Relaxed surfaces of Sc2SbBi (P4/mmm)

Miller indices refer to the conventional cell with roughly a = 4.2 Å, c = 5.9 Å. A slab's termination, or an adsorbate's site, needn't be the most stable one. Unless it was free, the lattice is the bulk crystal's, which may come from another functional.

A (001) slab (2 Bi, 2 Sb and 4 Sc atoms), relaxed in RPBE with the first 4 atoms held:
8
Lattice="4.257 0 0 0 4.257 0 0 0 23.9284" pbc="T T F"
Bi 0 0 6.003
Sc 2.128 2.128 6.362
Sc 0 0 9.209
Sb 2.128 2.128 9.209
Bi 0 0 12.179
Sc 2.128 2.128 12.255
Sc 0 0 15.099
Sb 2.128 2.128 15.327

A (001) slab (2 Bi, 2 Sb and 4 Sc atoms), relaxed in RPBE with the first 4 atoms held:
8
Lattice="4.257 0 0 0 4.257 0 0 0 23.9284" pbc="T T F"
Sb 2.128 2.128 6.105
Sc 0 0 6.296
Bi 0 0 9.209
Sc 2.128 2.128 9.209
Sb 2.128 2.128 12.154
Sc 0 0 12.286
Sc 2.128 2.128 15.017
Bi 0 0 15.436

A (001) slab with H added as an adsorbate (4 Bi, 1 H, 4 Sb and 8 Sc atoms), relaxed in RPBE with the first 8 atoms held:
17
Lattice="4.257 4.257 0 -4.257 4.257 0 0 0 23.9284" pbc="T T F"
Sb -2.128 2.128 6.105
Sb 2.128 2.128 6.105
Sc 0 0 6.296
Sc 0 4.257 6.296
Bi 0 0 9.209
Sc -2.128 2.128 9.209
Sc 2.128 2.128 9.209
Bi 0 4.257 9.209
Sb -2.108 6.383 12.162
Sb 2.108 6.383 12.162
Sc 0 0.02 12.259
Sc 0 4.233 12.254
Sc -1.732 6.385 15.005
Sc 1.732 6.385 15.005
Bi 0 0.416 15.441
Bi 0 3.84 15.436
H 0 6.38 16.021

A (001) slab with H added as an adsorbate (4 Bi, 1 H, 4 Sb and 8 Sc atoms), relaxed in RPBE with the first 8 atoms held:
17
Lattice="4.257 4.257 0 -4.257 4.257 0 0 0 23.9284" pbc="T T F"
Bi 0 0 6.003
Bi 0 4.257 6.003
Sc -2.128 2.128 6.362
Sc 2.128 2.128 6.362
Sc 0 0 9.209
Sb -2.128 2.128 9.209
Sb 2.128 2.128 9.209
Sc 0 4.257 9.209
Bi -0.001 0.016 12.194
Bi -0.001 4.241 12.194
Sc -2.102 6.385 12.192
Sc 2.102 6.385 12.233
Sc -0.032 4.563 15.096
Sc -0.032 8.208 15.096
Sb -1.939 2.128 15.321
Sb 1.725 2.128 15.284
H -0.626 6.385 15.963

A (001) slab with H added as an adsorbate (4 Bi, 1 H, 4 Sb and 8 Sc atoms), relaxed in RPBE with the first 8 atoms held:
17
Lattice="4.257 4.257 0 -4.257 4.257 0 0 0 23.9284" pbc="T T F"
Bi 0 0 6.003
Bi 0 4.257 6.003
Sc -2.128 2.128 6.362
Sc 2.128 2.128 6.362
Sc 0 0 9.209
Sb -2.128 2.128 9.209
Sb 2.128 2.128 9.209
Sc 0 4.257 9.209
Bi 0 0 12.217
Sc -2.128 2.128 12.244
Sc 2.128 2.128 12.244
Bi 0 4.257 12.189
Sb -2.128 2.128 15.233
Sb 2.128 2.128 15.233
Sc 0 4.257 15.154
Sc 0 0 15.373
H 0 0 17.205

A (001) slab (4 Bi, 4 Sb and 8 Sc atoms), relaxed in RPBE with the first 8 atoms held:
16
Lattice="4.257 4.257 0 -4.257 4.257 0 0 0 23.9284" pbc="T T F"
Sb -2.128 2.128 6.105
Sb 2.128 2.128 6.105
Sc 0 0 6.296
Sc 0 4.257 6.296
Bi 0 0 9.209
Sc -2.128 2.128 9.209
Sc 2.128 2.128 9.209
Bi 0 4.257 9.209
Sb -2.129 2.134 12.152
Sb 2.129 2.134 12.152
Sc 0 0.006 12.284
Sc 0 4.263 12.284
Sc -2.127 2.139 15.013
Sc 2.127 2.139 15.013
Bi 0 0.01 15.439
Bi 0 4.268 15.439

A (001) slab with CO added as an adsorbate (4 Bi, 1 C, 1 O, 4 Sb and 8 Sc atoms), relaxed in RPBE with the first 8 atoms held:
18
Lattice="4.257 4.257 0 -4.257 4.257 0 0 0 23.9284" pbc="T T F"
Bi 0 0 6.003
Bi 0 4.257 6.003
Sc -2.128 2.128 6.362
Sc 2.128 2.128 6.362
Sc 0 0 9.209
Sb -2.128 2.128 9.209
Sb 2.128 2.128 9.209
Sc 0 4.257 9.209
Bi -0.004 0.003 12.173
Bi -0.006 4.262 12.179
Sc -2.132 2.131 12.266
Sc 2.123 2.134 12.266
Sc -0.009 4.265 15.096
Sc -0.01 0.01 15.151
Sb 2.119 2.136 15.333
Sb 2.118 6.395 15.332
C 4.166 4.323 17.488
O 4.122 4.354 18.634

A (001) slab with CO added as an adsorbate (4 Bi, 1 C, 1 O, 4 Sb and 8 Sc atoms), relaxed in RPBE with the first 8 atoms held:
18
Lattice="4.257 4.257 0 -4.257 4.257 0 0 0 23.9284" pbc="T T F"
Sb -2.128 2.128 6.105
Sb 2.128 2.128 6.105
Sc 0 0 6.296
Sc 0 4.257 6.296
Bi 0 0 9.209
Sc -2.128 2.128 9.209
Sc 2.128 2.128 9.209
Bi 0 4.257 9.209
Sb 2.131 2.132 12.146
Sb -2.126 2.132 12.151
Sc 0.002 0.004 12.292
Sc 0.003 4.261 12.292
Sc -2.124 2.136 15.005
Sc 2.133 2.137 15.072
Bi 0.005 0.008 15.437
Bi 0.004 4.265 15.437
C 2.132 2.142 17.399
O 2.132 2.145 18.548

A (110) slab with H added as an adsorbate (3 Bi, 1 H, 3 Sb and 6 Sc atoms), relaxed in RPBE with the first 8 atoms held:
13
Lattice="6.0189 0 0 0 6.0203 0 0 0 20.9203" pbc="T T F"
Bi 3.009 0 5.987
Sb 0 3.01 6.143
Sc 3.009 3.01 6.302
Sc 0 0 6.356
Sb 0 0 9.21
Sc 3.009 0 9.21
Sc 0 3.01 9.21
Bi 3.009 3.01 9.21
Sc 2.714 3.3 12.12
Sc 0.266 5.748 12.063
Sb 5.744 2.753 12.249
Bi 3.314 0.324 12.43
H 1.559 4.612 13.104

A (110) slab with H added as an adsorbate (3 Bi, 1 H, 3 Sb and 6 Sc atoms), relaxed in RPBE with the first 8 atoms held:
13
Lattice="6.0189 0 0 0 6.0203 0 0 0 20.9203" pbc="T T F"
Bi 3.009 0 5.987
Sb 0 3.01 6.143
Sc 3.009 3.01 6.302
Sc 0 0 6.356
Sb 0 0 9.21
Sc 3.009 0 9.21
Sc 0 3.01 9.21
Bi 3.009 3.01 9.21
Sc 0 0 12.039
Sc 3.009 3.01 12.094
Bi 3.009 0 12.462
Sb 0 3.01 12.571
H 0 3.01 14.302

A (110) slab (3 Bi, 3 Sb and 6 Sc atoms), relaxed in RPBE with the first 8 atoms held:
12
Lattice="6.0189 0 0 0 6.0203 0 0 0 20.9203" pbc="T T F"
Bi 3.009 0 5.987
Sb 0 3.01 6.143
Sc 3.009 3.01 6.302
Sc 0 0 6.356
Sb 0 0 9.21
Sc 3.009 0 9.21
Sc 0 3.01 9.21
Bi 3.009 3.01 9.21
Sc 3.021 2.98 12.118
Sc 0.008 5.989 12.064
Sb 0.008 2.981 12.274
Bi 3.019 5.988 12.451

A (110) slab with CO added as an adsorbate (3 Bi, 1 C, 1 O, 3 Sb and 6 Sc atoms), relaxed in RPBE with the first 8 atoms held:
14
Lattice="6.0189 0 0 0 6.0203 0 0 0 20.9203" pbc="T T F"
Bi 3.009 0 5.987
Sb 0 3.01 6.143
Sc 3.009 3.01 6.302
Sc 0 0 6.356
Sb 0 0 9.21
Sc 3.009 0 9.21
Sc 0 3.01 9.21
Bi 3.009 3.01 9.21
Sc 0 6.016 12.059
Sc 3.011 3.006 12.176
Sb 0 3.006 12.288
Bi 3.01 6.017 12.433
C 2.995 3.019 14.515
O 2.986 3.026 15.663

A (110) slab with CO added as an adsorbate (3 Bi, 1 C, 1 O, 3 Sb and 6 Sc atoms), relaxed in RPBE with the first 8 atoms held:
14
Lattice="6.0189 0 0 0 6.0203 0 0 0 20.9203" pbc="T T F"
Bi 3.009 0 5.987
Sb 0 3.01 6.143
Sc 3.009 3.01 6.302
Sc 0 0 6.356
Sb 0 0 9.21
Sc 3.009 0 9.21
Sc 0 3.01 9.21
Bi 3.009 3.01 9.21
Sc 0.241 0.275 12.22
Sb 5.845 3.248 12.155
Bi 3.25 5.834 12.24
Sc 2.87 2.868 12.258
C 1.379 1.458 13.728
O 2.103 2.178 14.382
